Relaxed structures from a DFT study of a free-standing 0.79 nm diameter [100] nanowire of Al3Ti (I4/mmm); D022 structure, 12 atoms per repeat

They can include metastable forms, forms that only their symmetry keeps from distorting, and reference structures, such as a clean host or a free molecule. Many lattices were held, and may come from another functional.

A wire (9 Al and 3 Ti atoms), relaxed in PBEsol:
12
Lattice="3.8223 0 0 0 17.7 0 0 -8.85 15.3286" pbc="T F F"
Al 1.911 3.483 4.715
Al 0 5.437 4.663
Ti 0 3.459 6.6
Al 1.911 5.424 6.629
Ti 0 7.254 6.646
Al 1.911 1.51 6.821
Al 1.911 3.528 8.646
Al 0 1.464 8.662
Al 0 5.46 8.693
Al 1.911 7.293 8.674
Al 0 3.422 10.543
Ti 1.911 5.366 10.68

A wire (9 Al and 3 Ti atoms), relaxed in r2SCAN:
12
Lattice="3.8223 0 0 0 17.7 0 0 -8.85 15.3286" pbc="T F F"
Al 1.911 3.493 4.71
Al 0 5.426 4.659
Ti 0 3.453 6.609
Al 1.911 5.42 6.634
Ti 0 7.267 6.631
Al 1.911 1.51 6.836
Al 1.911 3.528 8.647
Al 0 1.464 8.651
Al 0 5.454 8.687
Al 1.911 7.288 8.69
Al 0 3.416 10.522
Ti 1.911 5.382 10.696

A wire (9 Al and 3 Ti atoms, net moment 4.3 μB), relaxed in r2SCAN:
12
Lattice="3.8223 0 0 0 17.7 0 0 -8.85 15.3286" pbc="T F F"
Al 0 5.382 4.605
Al 1.911 3.512 4.753
Al 1.911 5.455 6.631
Ti 0 7.314 6.586
Ti 0 3.48 6.687
Al 1.911 1.548 6.847
Al 0 1.407 8.628
Al 1.911 3.518 8.645
Al 1.911 7.324 8.607
Al 0 5.503 8.735
Al 0 3.323 10.495
Ti 1.911 5.334 10.751
